Relaxed structures from a DFT study of gaseous TiF4(NMe3); name: tetrafluoro(trimethylamine)titanium

They can include metastable forms and fragments. An ion may have rearranged or come apart. Learned potentials proposed many of the starting structures.

The neutral form of TiF4(NMe3) (3 C, 4 F, 9 H, 1 N and 1 Ti atoms, singlet), relaxed in ωB97X-D3(BJ):
18
pbc="F F F"
Ti 0.798 -1.215 1.351
F 2.308 -0.536 0.717
F -0.039 -2.45 0.394
F -0.165 -0.229 2.465
F 1.517 -2.3 2.549
C 0.257 1.583 0.095
N -0.128 0.196 -0.217
C 0.372 -0.175 -1.552
C -1.595 0.062 -0.177
H -0.173 2.282 -0.644
H 1.352 1.67 0.079
H -0.109 1.847 1.096
H 1.466 -0.082 -1.57
H 0.097 -1.216 -1.769
H -0.06 0.483 -2.327
H -1.958 0.325 0.826
H -2.067 0.73 -0.919
H -1.873 -0.977 -0.398

The cation of TiF4(NMe3) (3 C, 4 F, 9 H, 1 N and 1 Ti atoms, charge +1, doublet), relaxed in ωB97X-D3(BJ):
18
pbc="F F F"
Ti 1.353 -1.925 1.31
F 2.361 -0.875 0.337
F 0.172 -2.571 0.192
F 0.448 -0.843 2.349
F 2.232 -3.137 2.167
C 0.214 1.734 0.246
N -0.474 0.677 -0.46
C 0.024 0.22 -1.737
C -1.735 0.179 0.042
H 0.124 2.663 -0.348
H 1.284 1.481 0.318
H -0.224 1.878 1.241
H 1.028 0.619 -1.921
H 0.029 -0.882 -1.747
H -0.674 0.562 -2.524
H -1.618 -0.087 1.104
H -2.48 0.993 -0.024
H -2.064 -0.686 -0.545

The anion of TiF4(NMe3) (3 C, 4 F, 9 H, 1 N and 1 Ti atoms, charge -1, doublet), relaxed in ωB97X-D3(BJ):
18
pbc="F F F"
Ti 0.817 -1.259 1.376
F 2.394 -0.37 0.811
F -0.101 -2.518 0.319
F -0.106 -0.085 2.548
F 1.524 -2.544 2.571
C 0.238 1.596 0.069
N -0.154 0.227 -0.258
C 0.364 -0.168 -1.564
C -1.603 0.068 -0.19
H -0.186 2.322 -0.659
H 1.334 1.663 0.064
H -0.118 1.835 1.081
H 1.461 -0.091 -1.547
H 0.089 -1.214 -1.756
H -0.038 0.477 -2.376
H -1.938 0.315 0.828
H -2.122 0.729 -0.919
H -1.858 -0.98 -0.398

The neutral form of TiF3(NMe3) (3 C, 3 F, 9 H, 1 N and 1 Ti atoms, doublet), relaxed in ωB97X-D3(BJ):
17
pbc="F F F"
Ti -1.419 -1.394 -0.126
F -2.447 -0.551 -1.355
F -0.316 -2.82 -0.468
F -1.836 -1.407 1.668
C 1.103 -0.34 0.965
N 0.105 0.13 -0.017
C 0.719 0.294 -1.346
C -0.518 1.387 0.438
H 1.523 -1.296 0.624
H 0.609 -0.496 1.934
H 1.913 0.403 1.077
H 1.524 1.05 -1.317
H 1.136 -0.669 -1.671
H -0.051 0.611 -2.064
H -1 1.216 1.411
H 0.238 2.185 0.538
H -1.281 1.697 -0.289

The cation of TiF3(NMe3) (3 C, 3 F, 9 H, 1 N and 1 Ti atoms, charge +1, singlet), relaxed in ωB97X-D3(BJ):
17
pbc="F F F"
Ti -1.319 -1.322 -0.096
F -2.447 -0.674 -1.229
F -0.453 -2.709 -0.647
F -1.907 -1.437 1.521
C 1.136 -0.328 1.004
N 0.118 0.12 0.01
C 0.717 0.259 -1.35
C -0.537 1.389 0.443
H 1.569 -1.286 0.682
H 0.663 -0.442 1.99
H 1.935 0.426 1.071
H 1.495 1.038 -1.326
H 1.17 -0.695 -1.653
H -0.063 0.55 -2.068
H -1.006 1.245 1.426
H 0.224 2.182 0.518
H -1.295 1.683 -0.296

The anion of TiF3(NMe3) (3 C, 3 F, 9 H, 1 N and 1 Ti atoms, charge -1, singlet), relaxed in ωB97X-D3(BJ):
17
pbc="F F F"
Ti -1.405 -1.655 -0.159
F -1.864 -0.616 -1.696
F -2.05 -3.379 -0.47
F -1.236 -1.481 1.736
C 1.239 -0.144 0.995
N 0.214 0.151 -0.001
C 0.821 0.43 -1.299
C -0.62 1.271 0.431
H 1.82 -1.018 0.664
H 0.753 -0.401 1.945
H 1.927 0.72 1.134
H 1.492 1.317 -1.248
H 1.405 -0.446 -1.618
H 0.027 0.596 -2.038
H -1.095 1.013 1.389
H -0.023 2.201 0.556
H -1.406 1.441 -0.319
